Relaxed crystal structures

Cs2Cu2SnTe4 (Ibam), no spin, relaxed in r2SCAN+rVV10:
{"group": "Ibam", "cell": {"a": 6.145, "b": 12.97, "c": 15.409}, "sites": [["Cs", "8j", 0.2369, 0.382, 0], ["Cu", "8g", 0, 0.2633, 0.25], ["Sn", "4a", 0, 0, 0.25], ["Te", "16k", 0.2394, 0.1358, 0.1485]]}
